Relaxed structures: amorphous SiO2/HfO2 with an oxide layer of 75% Ge and 25% Eu

Each slab has the added oxide between SiO2 below and HfO2 above. Learned potentials melted, quenched and relaxed it. DFT then relaxed only its middle, for up to 12 steps.

A slab (Eu2Ge6Hf24O111Si24), relaxed in r2SCAN:
167
Lattice="10.5 0 0 0 10.5 0 0 0 29" pbc="T T F"
O 7.251 0.693 5.209
O 0.292 7.362 5.24
O 4.544 0.043 5.293
O 9.718 9.804 5.325
O 3.735 7.748 5.434
O 1.915 9.595 5.365
O 5.562 2.706 5.683
O 0.119 4.393 5.658
Si 5.759 1.071 5.846
Si 0.486 8.895 5.81
Si 3.477 9.357 5.815
Si 8.717 0.44 5.941
O 9.642 1.796 5.94
O 4.323 5.068 5.94
Si 0.344 5.976 6.137
Si 3.5 6.407 6.396
Si 5.507 4.121 6.555
O 1.92 6.02 6.614
Si 10.071 3.192 6.652
O 6.832 5.11 6.687
O 9.479 6.137 7.066
O 5.866 0.78 7.443
O 8.721 3.647 7.417
O 0.529 8.757 7.444
O 3.595 9.379 7.444
O 8.28 10.356 7.413
Si 8.234 5.179 7.554
O 4.152 6.838 7.823
O 6.113 8.684 7.829
O 0.654 3.058 7.868
O 5.189 3.599 8.063
Si 6.819 10.139 8.096
Si 4.563 8.34 8.248
O 0.574 0.648 8.44
Si 0.458 9.596 8.816
Si 0.736 2.088 9.14
O 7.924 5.545 9.086
Si 5.587 3.437 9.639
O 6.687 10.488 9.63
O 9.581 9.412 9.685
O 2.127 2.508 9.808
O 4.413 8.45 9.828
O 1.525 9.12 9.946
O 4.675 2.23 10.125
O 5.247 4.884 10.294
O 10.165 2.135 10.361
O 6.983 2.935 10.411
Si 8.639 5.692 10.539
O 9.561 6.998 10.605
O 3.176 0.344 10.814
Si 3.273 1.925 10.765
O 9.756 4.583 10.838
Si 9.191 8.509 10.978
O 7.577 8.544 11.091
Si 6.813 9.953 11.129
Si 2.117 9.752 11.324
Si 4.488 8.424 11.443
Si 9.967 3.186 11.586
Si 5.802 5.605 11.627
O 7.418 5.688 11.606
O 7.701 0.608 11.803
Si 7.321 2.183 11.847
O 5.112 7.019 11.873
O 5.421 9.678 11.879
O 2.993 8.589 12.044
O 3.191 2.623 12.217
O 1.153 0.085 12.323
O 8.639 2.885 12.436
O 9.73 8.856 12.447
O 0.666 3.23 12.658
O 6.127 2.217 12.941
O 5.354 4.72 12.902
Si 2.084 2.91 13.343
Ge 10.494 9.999 13.549
O 2.534 4.434 13.985
Ge 4.297 4.58 14.237
O 5.389 8.307 14.434
O 9.626 0.601 14.509
Ge 5.897 1.818 14.614
O 2.129 1.915 14.571
O 0.873 8.927 14.63
O 7.276 5.612 14.883
O 4.807 0.529 15.024
O 4.602 3.052 15.042
Ge 6.029 6.857 15.146
O 4.529 5.887 15.335
O 9.52 3.785 15.746
O 7.079 1.854 15.837
Eu 1.054 4.799 15.926
Ge 8.464 5.141 16.104
Hf 4.812 9.309 16.163
Hf 3.232 1.809 16.34
O 9.784 6.337 16.257
Ge 1.424 9.15 16.26
O 2.904 10.163 16.313
Eu 9.316 1.478 16.562
O 1.976 7.523 16.631
O 6.473 7.699 16.614
O 1.748 2.916 16.945
O 0.533 10.131 17.441
O 5.148 0.062 17.677
O 4.582 2.652 17.672
O 7.909 0.222 17.84
O 7.873 5.415 17.787
O 8.021 2.83 17.912
O 4.336 8.194 17.853
O 1.129 5.4 18.034
Hf 6.387 1.703 18.144
O 4.507 5.699 18.232
Hf 9.824 6.699 18.312
Hf 2.75 6.928 18.494
Hf 6.224 6.909 18.515
O 8.309 7.895 18.668
O 0.695 7.882 18.957
Hf 8.125 4.035 19.512
Hf 4.462 4.061 19.479
Hf 4.487 9.64 19.478
Hf 1.137 9.741 19.532
Hf 7.94 9.671 19.497
O 9.94 3.069 19.571
Hf 1.146 4.024 19.596
O 2.806 3.041 19.673
O 6.247 3.075 19.668
O 6.132 8.442 19.73
O 2.874 8.404 19.803
O 2.803 0.349 19.883
O 6.282 0.45 19.94
O 9.669 5.582 19.934
O 2.729 5.574 20.036
O 6.471 5.585 19.991
O 9.798 10.471 19.98
O 1.049 4.401 21.622
O 4.549 4.399 21.62
O 8.046 4.402 21.623
O 4.547 9.648 21.621
O 1.05 9.652 21.62
O 8.046 9.651 21.618
O 1.049 1.678 21.815
O 4.548 1.675 21.816
O 8.047 1.677 21.815
O 1.047 6.927 21.814
O 4.548 6.924 21.815
O 8.047 6.926 21.815
Hf 2.797 0.561 22.107
Hf 6.297 0.561 22.106
Hf 9.798 0.564 22.102
Hf 2.796 5.81 22.104
Hf 6.297 5.81 22.106
Hf 9.797 5.812 22.107
Hf 1.049 3.147 23.206
Hf 4.549 3.146 23.204
Hf 8.048 3.146 23.206
Hf 1.049 8.397 23.202
Hf 4.548 8.394 23.205
Hf 8.048 8.397 23.202
O 2.798 1.997 23.633
O 6.298 1.997 23.632
O 9.798 1.998 23.63
O 2.799 4.438 23.577
O 6.295 4.437 23.578
O 9.797 4.44 23.579
O 2.797 7.246 23.629
O 6.298 7.247 23.631
O 9.798 7.249 23.63
O 2.797 9.687 23.578
O 6.298 9.688 23.577
O 9.797 9.69 23.572

A slab (Eu2Ge6Hf24O111Si24), relaxed in r2SCAN:
167
Lattice="10.5 0 0 0 10.5 0 0 0 29" pbc="T T F"
O 6.674 5.241 5.152
O 9.338 4.465 5.293
O 5.724 2.921 5.396
O 8.583 6.984 5.381
O 5.652 0.36 5.526
O 3.814 4.537 5.607
O 0.122 8.522 5.624
O 7.84 9.416 5.62
O 0.932 2.723 5.669
Si 8.158 5.497 5.782
O 5.369 8.294 5.772
O 1.144 0.239 5.867
Si 5.435 4.437 5.851
O 3.397 1.702 5.959
O 3.029 6.829 5.988
Si 9.041 8.372 6.038
Si 5.002 1.686 6.142
Si 0.051 3.935 6.247
Si 6.322 9.556 6.186
Si 1.845 1.586 6.369
O 1.177 5.092 6.469
O 2.973 9.179 6.513
Si 1.333 9.261 6.47
Si 2.759 5.348 6.57
Si 4.019 7.942 6.604
O 5.596 4.886 7.413
O 8.157 5.403 7.409
O 9.838 3.473 7.641
O 5.412 1.902 7.687
O 8.956 8.503 7.66
O 6.14 9.698 7.804
O 1.737 1.59 7.989
O 4.577 7.365 8.04
O 0.969 8.95 8.027
O 3.217 5.222 8.152
Si 8.679 4.283 8.46
Si 4.744 5.787 8.466
O 9.903 0.354 8.722
Si 9.995 9.21 8.672
O 7.448 3.324 8.918
Si 6.186 2.299 9.053
Si 0.862 1.065 9.254
Si 5.848 9.963 9.362
O 6.609 0.869 9.707
O 9.216 4.978 9.819
O 4.271 10.047 9.796
O 5.032 2.94 9.983
O 5.19 5.768 9.983
O 1.719 0.005 10.146
O 9.801 8.534 10.091
O 0.732 2.342 10.245
O 1.342 4.945 10.153
O 6.506 8.748 10.193
Si 10.399 5.259 10.869
Si 3.034 9.897 10.865
Si 1.508 3.531 11.027
O 2.777 8.361 11.33
Si 4.643 3.047 11.55
O 2.98 3.17 11.56
Si 5.01 5.826 11.597
Si 9.602 8.17 11.63
O 9.984 6.557 11.729
Si 6.569 8.481 11.789
O 0.278 4.119 12.065
O 5.401 4.358 12.127
O 3.494 5.978 12.139
O 5.888 7.055 12.143
O 8.111 8.328 12.166
O 3.389 0.128 12.278
O 5.241 1.825 12.378
O 5.885 9.726 12.537
O 0.043 9.078 12.553
Ge 2.915 7.455 12.848
Si 4.844 0.389 13
O 1.413 7.055 13.65
O 3.916 8.105 14.133
Eu 9.91 5.189 14.221
Ge 0.399 8.469 14.18
O 8.727 3.471 14.4
O 4.78 0.421 14.599
O 9.573 7.483 14.722
O 7.667 1.002 15.009
O 1.165 9.66 15.081
O 5.684 3.273 15.22
O 7.389 8.656 15.641
Ge 8.658 2.28 15.653
O 2.785 2.358 15.833
O 0.807 4.702 15.777
Ge 4.257 7.49 15.823
O 5.377 6.207 15.888
O 8.169 5.797 15.959
Hf 6.483 10.33 16.044
Eu 2.944 10.421 15.997
O 10.255 1.883 16.302
Ge 4.46 2.64 16.261
Hf 6.524 4.665 16.436
Ge 8.488 7.499 16.351
O 2.682 7.131 16.503
O 4.713 9.024 16.544
O 4.878 1.097 17.134
O 7.978 3.204 17.058
Hf 1.213 2.785 17.223
Hf 1.206 6.031 17.181
O 10.141 7.417 17.212
O 7.64 0.327 17.546
O 4.701 3.889 17.493
O 2.207 0.941 17.906
O 2.253 4.431 17.962
O 7.888 7.77 18.12
O 10.318 4.4 18.173
O 6.759 4.772 18.463
Hf 8.546 4.14 18.932
Hf 4.503 0.914 19.229
Hf 9.826 7.804 19.246
O 0.373 9.495 19.208
O 0.858 6.422 19.263
Hf 7.578 0.719 19.396
O 0.93 2.517 19.369
Hf 4.877 4.557 19.392
O 5.443 6.512 19.364
O 5.897 9.845 19.435
O 6.103 2.05 19.47
Hf 1.399 0.525 19.706
Hf 6.603 7.968 19.68
Hf 1.423 4.514 19.774
O 8.666 2.421 19.93
O 3.166 10.013 19.944
O 3.556 2.598 19.963
O 3.23 5.532 20.005
O 8.673 6.072 19.974
O 8.41 9.355 20.039
O 4.853 0.776 21.562
O 10.105 0.784 21.566
O 4.848 4.279 21.557
O 10.099 4.293 21.563
O 4.855 7.774 21.565
O 10.107 7.798 21.574
O 2.318 4.282 21.75
O 2.324 0.782 21.759
O 7.574 0.783 21.762
O 7.571 4.288 21.757
O 2.325 7.785 21.762
O 7.577 7.787 21.769
Hf 3.435 2.533 22.039
Hf 8.684 2.538 22.043
Hf 3.438 6.031 22.04
Hf 3.44 9.533 22.045
Hf 8.689 6.037 22.053
Hf 8.693 9.537 22.057
Hf 6.1 0.781 23.15
Hf 0.85 4.286 23.146
Hf 6.096 4.282 23.145
Hf 0.851 0.786 23.151
Hf 0.856 7.787 23.157
Hf 6.101 7.78 23.153
O 4.799 2.532 23.515
O 10.05 2.545 23.517
O 4.803 6.025 23.518
O 10.058 6.041 23.526
O 4.804 9.529 23.523
O 10.056 9.545 23.537
O 1.994 2.537 23.569
O 7.241 2.534 23.568
O 2 6.032 23.568
O 7.246 6.03 23.578
O 2 9.538 23.574
O 7.246 9.534 23.579

A slab (Eu2Ge6Hf24O111Si24), relaxed in r2SCAN:
167
Lattice="10.5 0 0 0 10.5 0 0 0 29" pbc="T T F"
O 4.896 7.964 5.149
O 9.456 5.36 5.154
O 6.75 5.894 5.175
O 4.37 0.25 5.45
O 1.628 4.806 5.536
O 0.571 7.324 5.45
O 4.18 5.397 5.608
O 2.514 9.02 5.551
Si 5.356 6.507 5.769
O 6.089 2.103 5.917
O 3.513 2.834 5.895
Si 0.357 5.767 5.889
Si 4.083 9.208 5.874
O 0.042 10.028 5.904
Si 8.049 5.33 5.981
Si 1.043 8.726 6.111
Si 3.06 4.377 6.209
Si 4.574 1.642 6.268
O 7.927 3.803 6.489
O 8.487 1.21 6.686
Si 7.349 2.369 6.897
Si 9.803 0.37 7.108
O 8.207 6.273 7.301
O 5.62 6.753 7.351
O 0.142 5.611 7.51
O 4.476 9.098 7.455
O 1.114 8.47 7.703
O 0.369 1.413 7.813
O 2.906 4.525 7.832
O 4.504 1.344 7.873
O 9.441 9.755 8.237
Si 4.758 7.742 8.289
O 6.78 2.412 8.433
Si 9.351 6.058 8.415
O 3.315 7.041 8.455
Si 0.017 8.71 8.861
Si 3.007 5.57 9.05
Si 5.482 1.704 9.086
O 9.683 7.387 9.219
Si 0.559 1.893 9.323
O 0.036 3.405 9.514
O 8.647 5.051 9.483
O 5.357 8.011 9.764
O 5.844 0.37 9.913
O 2.076 1.784 9.92
O 1.672 5.417 9.955
O 10.076 1 10.227
O 4.884 2.726 10.182
O 4.175 5.29 10.152
O 0.788 9.061 10.256
Si 9.407 4.075 10.497
O 8.521 2.883 11.144
O 3.206 8.742 11.153
Si 4.736 8.281 11.256
Si 6.377 0.208 11.442
O 7.969 0.168 11.422
Si 9.073 1.342 11.438
Si 1.34 4.752 11.395
Si 2.154 1.757 11.569
O 10.249 5.014 11.573
Si 1.685 9.182 11.637
Si 4.963 2.686 11.797
Si 4.219 5.458 11.765
O 1.367 3.178 11.916
O 1.81 0.277 12.008
O 5.678 9.373 12.006
O 4.815 6.897 12.133
O 6.021 1.576 12.283
O 3.534 2.154 12.348
O 5.092 4.21 12.346
O 2.633 5.288 12.321
O 9.9 1.282 12.773
O 1.244 8.398 12.957
O 9.369 3.57 14.166
O 1.238 1.907 14.441
Ge 9.906 1.904 14.412
Eu 2.397 3.935 14.421
O 8.589 0.759 14.875
O 0.85 5.504 14.909
O 4.049 5.137 15.027
O 8.435 6.083 15.122
Eu 1.226 8.153 15.216
Ge 9.752 4.877 15.262
O 1.838 10.171 15.879
Ge 1.506 1.313 16.213
Ge 7.692 0.915 16.342
O 10.28 1.947 16.324
O 6.511 10.143 16.285
O 6.825 2.4 16.508
O 2.553 2.759 16.528
O 6.278 7.503 16.538
Hf 4.524 6.08 16.604
O 3.069 7.512 16.565
O 9.882 8.074 16.559
Ge 7.664 6.28 16.659
O 9.522 4.388 16.918
O 6.423 5.063 16.992
Ge 6.227 9 17.557
O 4.21 4.426 17.93
O 8.511 0.991 17.977
Hf 9.778 2.777 18.116
Hf 6.088 3.337 18.056
O 1.301 1.364 18.219
O 8.341 6.537 18.256
O 1.156 9.183 18.348
O 4.714 9.48 18.343
O 1.185 6.703 18.418
Hf 10.021 7.912 18.449
O 4.592 1.938 18.526
O 4.549 6.905 18.535
Hf 2.759 2.905 18.617
Hf 2.88 8.094 18.593
O 7.477 9.099 18.772
O 8.133 3.628 18.924
O 0.786 3.8 18.951
Hf 1.081 0.077 19.81
Hf 8.239 0.164 19.848
Hf 4.483 0.403 19.847
O 6.067 4.219 19.909
Hf 7.855 5.414 19.933
Hf 1.201 5.461 19.95
Hf 4.556 5.521 19.925
O 9.816 9.387 19.957
O 2.902 9.578 20.046
O 2.919 4.299 20.105
O 9.846 1.475 20.235
O 6.393 1.012 20.299
O 2.788 1.557 20.323
O 9.8 6.359 20.311
O 6.367 6.647 20.43
O 2.795 6.824 20.377
O 1.082 0.26 21.998
O 4.592 0.26 22
O 8.083 0.259 22.003
O 1.082 5.511 21.999
O 4.589 5.511 22.001
O 8.083 5.508 22.002
O 1.081 2.784 22.191
O 4.584 2.785 22.193
O 8.081 2.784 22.199
O 1.084 8.035 22.191
O 4.586 8.035 22.194
O 8.084 8.034 22.196
Hf 2.834 1.671 22.482
Hf 6.333 1.668 22.488
Hf 9.831 1.669 22.485
Hf 2.834 6.921 22.482
Hf 6.335 6.918 22.486
Hf 9.833 6.92 22.484
Hf 1.083 4.255 23.58
Hf 4.584 4.255 23.583
Hf 8.082 4.254 23.586
Hf 1.085 9.505 23.581
Hf 4.587 9.505 23.583
Hf 8.085 9.504 23.585
O 2.835 0.297 23.951
O 6.334 0.295 23.961
O 9.834 0.297 23.958
O 2.832 3.107 24.006
O 6.33 3.104 24.013
O 9.834 3.106 24.01
O 2.832 5.547 23.952
O 6.333 5.545 23.959
O 9.832 5.547 23.957
O 2.834 8.357 24.008
O 6.335 8.354 24.012
O 9.837 8.357 24.009

A slab (Eu2Ge6Hf24O111Si24), relaxed in r2SCAN:
167
Lattice="10.5 0 0 0 10.5 0 0 0 29" pbc="T T F"
O 3.771 7.743 5.277
O 9.585 5.311 5.381
O 9.465 2.635 5.504
O 9.933 0.17 5.555
O 1.26 6.575 5.554
O 5.697 9.625 5.558
O 1.648 9.165 5.655
O 7.476 1.032 5.918
O 9.752 8.157 5.934
O 6.062 6.858 6.048
Si 2.315 7.725 5.973
Si 10.224 6.617 6.119
Si 5.131 8.196 6.064
Si 9.016 1.282 6.272
O 4.958 1.707 6.255
Si 9.757 3.975 6.309
Si 0.182 9.459 6.271
Si 6.038 0.501 6.381
O 5.662 4.224 6.623
O 0.708 3.971 7.026
Si 4.71 3.021 7.193
O 3.136 3.356 7.22
Si 5.891 5.716 7.223
O 8.655 4.036 7.497
O 2.402 7.455 7.584
O 4.741 8.423 7.635
O 9.818 6.382 7.69
O 0.458 9.829 7.847
O 6.136 0.165 7.94
O 9.345 1.273 7.892
Si 1.774 3.389 8.091
O 4.539 5.926 8.114
O 7.151 5.95 8.211
Si 8.667 5.42 8.331
Si 3.788 7.325 8.39
O 1.317 1.88 8.522
Si 0.189 0.711 8.681
O 5.104 2.772 8.737
O 2.006 4.273 9.429
Si 6.256 10.305 9.528
O 7.339 9.07 9.743
O 9.186 5.046 9.795
O 3.416 7.754 9.89
O 0.019 0.29 10.195
O 6.411 1.265 10.329
Si 5.317 2.507 10.314
O 5.013 9.648 10.3
O 0.94 6.197 10.805
Si 2.132 5.047 10.85
Si 9.818 5.982 10.946
O 6.271 6.687 10.938
O 8.921 7.317 10.887
Si 7.404 7.928 10.938
O 3.909 1.997 11.011
O 5.775 3.94 11.019
O 3.683 5.458 11.136
Si 3.856 8.813 11.06
O 2.836 10.037 11.412
O 9.8 2.471 11.47
Si 5.291 5.451 11.523
Si 10.475 0.994 11.631
Si 3.042 1.026 12.009
O 1.689 4.105 12.125
O 1.454 1.373 12.239
O 9.557 5.112 12.307
O 7.39 8.799 12.309
O 4.099 8.039 12.43
O 9.589 0.024 12.528
Ge 0.031 3.663 12.527
O 5.363 5.619 13.165
Si 8.543 9.495 13.235
O 3.804 1.202 13.448
O 9.57 8.267 13.665
O 10.338 2.839 14.078
O 7.92 6.399 14.38
O 7.827 10.313 14.387
Ge 6.483 5.402 14.545
O 0.06 5.824 14.54
Eu 3.818 7.608 14.541
O 6.987 3.784 14.586
Si 9.374 6.97 14.579
Ge 4.068 0.651 15.089
Eu 7.66 1.834 15.146
O 1.718 8.686 15.072
O 4.432 9.501 15.171
Ge 0.824 2.166 15.457
O 1.813 3.621 15.584
Ge 1.099 5.186 15.781
O 5.619 6.299 15.797
O 2.342 1.119 15.875
O 5.492 1.392 15.892
O 9.806 1.445 16.016
O 2.451 6.242 16.033
O 9.619 7.58 16.127
Ge 0.602 8.663 16.313
O 0.298 5.086 17.372
O 0.357 10.032 17.434
O 7.687 2.451 17.625
O 7.711 5.226 17.64
O 7.653 0.004 17.722
O 0.891 7.64 17.83
O 4.213 7.752 17.773
O 4.169 10.496 17.8
O 0.754 2.281 17.858
O 4.147 2.486 17.89
O 4.244 5.231 17.856
Hf 5.956 6.394 17.927
O 7.626 7.708 17.88
Hf 9.361 1.114 18.037
Hf 5.873 1.157 18.012
Hf 2.564 1.246 18.085
Hf 9.262 6.443 18.059
Hf 2.684 6.468 18.076
Hf 7.678 3.813 19.202
Hf 0.632 3.763 19.273
Hf 4.215 3.857 19.311
O 2.282 4.928 19.34
Hf 4.201 9.081 19.291
Hf 7.627 9.115 19.286
Hf 0.66 9.037 19.363
O 2.29 10.219 19.398
O 9.45 4.948 19.476
O 6.018 4.958 19.474
O 5.921 10.224 19.519
O 9.464 10.201 19.526
O 5.979 2.437 19.682
O 9.398 2.416 19.675
O 5.882 7.698 19.723
O 9.478 7.658 19.703
O 2.43 2.447 19.775
O 2.483 7.697 19.773
O 0.678 3.583 21.388
O 4.184 3.582 21.382
O 7.682 3.583 21.385
O 0.683 8.834 21.398
O 4.185 8.835 21.398
O 7.686 8.837 21.399
O 0.682 1.056 21.585
O 4.183 1.055 21.585
O 7.683 1.056 21.592
O 0.684 6.308 21.586
O 4.184 6.308 21.581
O 7.683 6.311 21.587
Hf 2.433 2.172 21.868
Hf 5.933 2.171 21.87
Hf 9.432 2.174 21.874
Hf 2.434 7.425 21.879
Hf 5.934 7.426 21.878
Hf 9.434 7.426 21.88
Hf 0.683 4.837 22.972
Hf 4.183 4.835 22.967
Hf 7.681 4.835 22.97
Hf 0.683 10.09 22.981
Hf 4.182 10.089 22.982
Hf 7.683 10.088 22.985
O 2.434 3.544 23.337
O 5.932 3.541 23.339
O 9.429 3.543 23.345
O 2.433 0.739 23.403
O 5.929 0.737 23.406
O 9.434 0.738 23.407
O 2.435 5.984 23.4
O 5.931 5.982 23.399
O 9.433 5.984 23.4
O 2.433 8.796 23.352
O 5.934 8.793 23.354
O 9.436 8.796 23.355

A slab (Eu2Ge6Hf24O111Si24), relaxed in r2SCAN:
167
Lattice="10.5 0 0 0 10.5 0 0 0 29" pbc="T T F"
O 0.125 0.099 5.138
O 0.422 7.996 5.195
O 2.744 9.601 5.345
O 8.546 9.056 5.441
O 8.246 1.367 5.562
Si 1.164 9.407 5.603
O 7.656 3.997 5.746
O 8.871 6.288 5.705
Si 9.131 0.048 5.844
Si 9.46 7.758 5.925
O 4.395 0.877 6.294
O 6.388 6.367 6.282
O 4.925 8.612 6.359
Si 7.702 5.45 6.481
Si 3.871 9.848 6.529
Si 7.792 2.586 6.552
O 3.899 6.18 7.002
Si 5.206 7.167 7.042
O 3.931 3.467 7.106
O 6.352 2.299 7.205
O 1.158 9.436 7.215
Si 4.771 2.083 7.338
O 9.299 10.493 7.474
O 9.624 7.905 7.561
O 8.867 2.793 7.763
Si 3.706 4.853 7.938
Si 10.282 9.322 8.021
O 7.91 5.144 8.086
O 3.472 9.816 8.117
O 2.251 5.004 8.636
O 5.641 7.363 8.607
O 4.45 1.598 8.851
Si 8.786 3.986 8.874
O 10.191 4.639 9.231
O 4.715 5.057 9.234
Si 3.385 0.45 9.282
O 1.978 1.298 9.39
O 0.066 8.96 9.601
Si 1.155 5.003 9.792
Si 5.363 6.408 9.896
O 8.03 3.39 10.117
O 1.052 6.499 10.433
O 6.809 6.035 10.511
Si 1.431 2.117 10.703
O 1.566 3.741 10.737
O 3.702 10.284 10.729
Si 0.106 7.799 10.762
O 10.372 1.748 10.862
O 4.561 7.137 11.136
O 9.121 7.092 11.082
O 5.937 3.159 11.482
O 8.701 10.227 11.527
Si 7.547 3.288 11.618
Si 7.886 6.236 11.66
O 2.285 1.56 11.947
Si 9.437 1.048 11.979
Si 3.351 0.367 12.229
O 0.465 8.514 12.162
O 8.014 4.718 12.346
O 8.32 2.153 12.431
Si 4.321 7.12 12.778
O 4.729 1.014 12.857
Ge 5.074 2.728 12.934
O 7.38 6.929 13.024
O 3.52 3.456 13.234
O 2.75 7.193 13.175
Eu 8.468 8.904 13.188
O 10.36 0.712 13.313
O 4.981 5.744 13.312
O 2.679 9.858 13.255
O 5.206 8.304 13.637
Hf 1.435 8.471 13.953
O 6.271 3.316 14.091
Hf 6.657 5.254 14.214
O 9.924 7.605 14.302
O 1.526 2.38 14.729
Si 2.89 3.244 14.706
Si 0.437 1.165 14.78
O 7.825 10.184 14.803
O 2.671 4.74 15.32
Si 5.014 8.633 15.252
O 4.549 10.189 15.317
O 0.976 10.279 15.459
O 9.644 1.838 15.556
O 4.023 2.471 15.602
O 8.065 5.672 15.621
O 3.754 7.624 15.575
O 5.436 5.468 15.925
Ge 8.325 0.762 16.012
Ge 3.744 5.926 16.012
Ge 4.995 1.137 16.107
Hf 9.742 6.72 16.064
O 1.052 7.852 16.092
O 6.728 1.625 16.436
O 6.155 8.463 16.424
O 0.321 5.272 16.814
O 9.126 0.015 17.397
Hf 1.303 9.177 17.539
Eu 6.886 5.484 17.672
O 3.12 6.02 17.675
O 4.666 1.058 17.821
O 8.668 7.267 17.814
O 3.218 8.896 17.869
O 1.956 0.621 18.038
O 7.918 3.546 18.078
O 2.105 3.654 18.236
Ge 1.401 5.489 18.197
O 5.32 3.955 18.419
Hf 6.593 8.705 18.425
Hf 6.41 2.148 18.623
O 7.029 0.184 18.684
Ge 1.378 2.097 18.692
O 1.094 7.257 18.682
O 5.561 6.971 18.759
O 10.251 2.066 19.232
O 10.401 9.266 19.199
Hf 3.669 7.498 19.342
Hf 8.94 0.182 19.409
Hf 3.761 0.166 19.482
O 0.083 5.195 19.462
Hf 3.818 3.703 19.613
Hf 9.079 3.844 19.641
Hf 9.668 7.312 19.602
O 5.091 9.204 19.622
O 4.997 1.99 20.029
O 2.905 5.544 20.048
O 8.063 5.573 19.996
O 8.047 8.791 19.966
O 2.528 2.017 20.068
O 7.911 2.065 20.103
O 2.586 9.108 20.17
O 3.86 0.28 21.689
O 9.112 0.281 21.701
O 3.86 3.787 21.694
O 9.111 3.784 21.702
O 3.859 7.279 21.691
O 9.113 7.278 21.701
O 1.333 0.28 21.887
O 6.585 0.281 21.891
O 1.331 3.784 21.881
O 6.586 3.782 21.891
O 1.33 7.277 21.887
O 6.584 7.281 21.893
Hf 2.449 2.033 22.169
Hf 7.702 2.031 22.181
Hf 2.451 5.531 22.174
Hf 7.702 5.533 22.185
Hf 2.448 9.029 22.171
Hf 7.7 9.031 22.183
Hf 5.11 0.28 23.275
Hf 10.367 0.279 23.282
Hf 5.114 3.781 23.279
Hf 10.368 3.78 23.282
Hf 5.11 7.28 23.279
Hf 10.365 7.278 23.285
O 3.817 2.032 23.643
O 3.817 9.032 23.644
O 1.015 2.033 23.698
O 6.259 2.031 23.703
O 9.072 2.031 23.656
O 1.014 5.526 23.705
O 3.816 5.54 23.652
O 6.258 5.529 23.707
O 9.069 5.537 23.661
O 1.015 9.028 23.704
O 6.259 9.031 23.707
O 9.073 9.032 23.654
